Relaxed surfaces of Mg2CdO3 (P-3m1)

Miller indices refer to the conventional cell with roughly a = 3.1 Å, c = 7.7 Å. A slab's termination, or an adsorbate's site, needn't be the most stable one. Unless it was free, the lattice is the bulk crystal's, which may come from another functional.

A (10-12) slab with H added as an adsorbate (8 Cd, 1 H, 16 Mg and 24 O atoms, net moment 0.4 μB), relaxed in r2SCAN with the first 24 atoms held:
49
Lattice="6.1595 0 0 0 9.3696 0 0 0 21.2018" pbc="T T F"
O 1.54 4.626 5.923
O 4.62 4.626 5.923
Cd 0 6.389 5.926
Cd 3.08 6.389 5.926
O 1.54 1.642 6.134
O 4.62 1.642 6.134
Mg 0 3.126 6.126
Mg 3.08 3.126 6.126
O 1.54 8.087 6.109
O 4.62 8.087 6.109
Mg 0 0.165 6.205
Mg 3.08 0.165 6.205
O 0 3.078 8.18
O 3.08 3.078 8.18
Cd 1.54 4.844 8.217
Cd 4.62 4.844 8.217
O 0 0.124 8.276
O 3.08 0.124 8.276
Mg 1.54 1.628 8.266
Mg 4.62 1.628 8.266
O 0 6.569 8.33
O 3.08 6.569 8.33
Mg 1.54 7.995 8.277
Mg 4.62 7.995 8.277
Mg 0 0.118 10.416
Mg 3.079 0.114 10.416
O 1.528 1.554 10.387
O 4.63 1.554 10.387
Mg 0 6.494 10.431
Mg 3.079 6.496 10.418
O 1.545 7.982 10.396
O 4.613 7.982 10.396
Cd 0 3.248 10.493
Cd 3.079 3.259 10.518
O 1.512 5.008 10.55
O 4.648 5.008 10.55
O 6.158 0.013 12.541
O -0.001 6.545 12.53
Mg 1.53 7.969 12.469
Mg 4.628 7.968 12.469
O 3.079 9.343 12.546
Mg 1.589 5.088 12.599
Mg 4.571 5.088 12.599
O 3.079 6.497 12.552
O 3.08 3.51 12.785
Cd 1.571 1.647 12.859
Cd 4.588 1.647 12.857
O 0 3.869 13.121
H 6.159 3.473 14.003

A (10-12) slab (8 Cd, 16 Mg and 24 O atoms), relaxed in r2SCAN with the first 24 atoms held:
48
Lattice="6.1595 0 0 0 9.3696 0 0 0 21.2018" pbc="T T F"
O 1.54 4.626 5.923
O 4.62 4.626 5.923
Cd 0 6.389 5.926
Cd 3.08 6.389 5.926
O 1.54 1.642 6.134
O 4.62 1.642 6.134
Mg 0 3.126 6.126
Mg 3.08 3.126 6.126
O 1.54 8.087 6.109
O 4.62 8.087 6.109
Mg 0 0.165 6.205
Mg 3.08 0.165 6.205
O 0 3.078 8.18
O 3.08 3.078 8.18
Cd 1.54 4.844 8.217
Cd 4.62 4.844 8.217
O 0 0.124 8.276
O 3.08 0.124 8.276
Mg 1.54 1.628 8.266
Mg 4.62 1.628 8.266
O 0 6.569 8.33
O 3.08 6.569 8.33
Mg 1.54 7.995 8.277
Mg 4.62 7.995 8.277
Mg 0 0.118 10.425
Mg 3.079 0.118 10.425
O 1.539 1.544 10.373
O 4.62 1.544 10.373
Mg 0 6.487 10.436
Mg 3.08 6.487 10.436
O 1.54 7.988 10.424
O 4.619 7.988 10.424
Cd 0 3.271 10.485
Cd 3.08 3.271 10.482
O 1.539 5.035 10.522
O 4.62 5.035 10.521
Mg 1.539 7.952 12.495
Mg 4.62 7.952 12.495
O 0 0.026 12.591
O 3.079 0.026 12.591
Mg 1.541 4.989 12.577
Mg 4.618 4.99 12.577
O 0 6.474 12.568
O 3.08 6.471 12.568
Cd 1.539 1.729 12.773
Cd 4.62 1.729 12.773
O 0 3.49 12.783
O 3.08 3.49 12.778

A (10-12) slab with H added as an adsorbate (8 Cd, 1 H, 16 Mg and 24 O atoms, net moment 1 μB), relaxed in HSE06+D4 with the first 24 atoms held:
49
Lattice="6.1595 0 0 0 9.3696 0 0 0 21.2018" pbc="T T F"
O 1.54 4.626 5.923
O 4.62 4.626 5.923
Cd 0 6.389 5.926
Cd 3.08 6.389 5.926
O 1.54 1.642 6.134
O 4.62 1.642 6.134
Mg 0 3.126 6.126
Mg 3.08 3.126 6.126
O 1.54 8.087 6.109
O 4.62 8.087 6.109
Mg 0 0.165 6.205
Mg 3.08 0.165 6.205
O 0 3.078 8.18
O 3.08 3.078 8.18
Cd 1.54 4.844 8.217
Cd 4.62 4.844 8.217
O 0 0.124 8.276
O 3.08 0.124 8.276
Mg 1.54 1.628 8.266
Mg 4.62 1.628 8.266
O 0 6.569 8.33
O 3.08 6.569 8.33
Mg 1.54 7.995 8.277
Mg 4.62 7.995 8.277
Mg 0 0.115 10.39
Mg 3.079 0.113 10.394
O 1.525 1.554 10.376
O 4.633 1.554 10.376
Mg 0 6.487 10.402
Mg 3.079 6.493 10.388
O 1.551 7.979 10.367
O 4.608 7.978 10.367
Cd 0 3.243 10.487
Cd 3.079 3.244 10.497
O 1.516 5.001 10.51
O 4.643 5.001 10.511
Mg 1.526 7.952 12.417
Mg 4.632 7.951 12.417
Mg 1.596 5.082 12.541
Mg 4.564 5.082 12.54
O -0.001 6.544 12.475
O 3.079 6.485 12.508
O 3.079 9.335 12.517
O 6.158 9.344 12.482
O 3.08 3.489 12.732
Cd 1.556 1.602 12.842
Cd 4.603 1.601 12.839
O 0 3.921 13.013
H 6.159 3.389 13.818

A (10-12) slab (5 Cd, 10 Mg and 15 O atoms), relaxed in r2SCAN:
30
Lattice="3.0797 0 0 0 9.3696 0 0 0 23.3946" pbc="T T F"
O 1.54 4.627 7.172
Cd 0 6.389 7.177
O 1.54 1.641 7.381
Mg 0 3.13 7.37
O 1.54 8.087 7.359
Mg 0 0.161 7.453
O 0 3.084 9.42
O 0 0.121 9.526
Mg 1.54 1.624 9.506
Cd 1.54 4.858 9.472
Mg 1.54 7.991 9.535
O 0 6.571 9.587
O 1.54 1.546 11.6
Mg 0 0.094 11.671
Cd 0 3.296 11.697
Mg 0 6.498 11.724
O 1.54 7.981 11.697
O 1.54 5.046 11.795
O 0 0.02 13.808
Cd 1.54 1.733 13.923
Mg 1.54 4.967 13.888
O 0 6.471 13.869
Mg 1.54 7.97 13.86
O 0 3.508 13.975
Mg 0 6.431 15.942
Mg 0 3.462 16.024
O 1.54 4.95 16.014
O 1.54 7.875 16.035
Cd 0 0.203 16.217
O 1.54 1.965 16.222
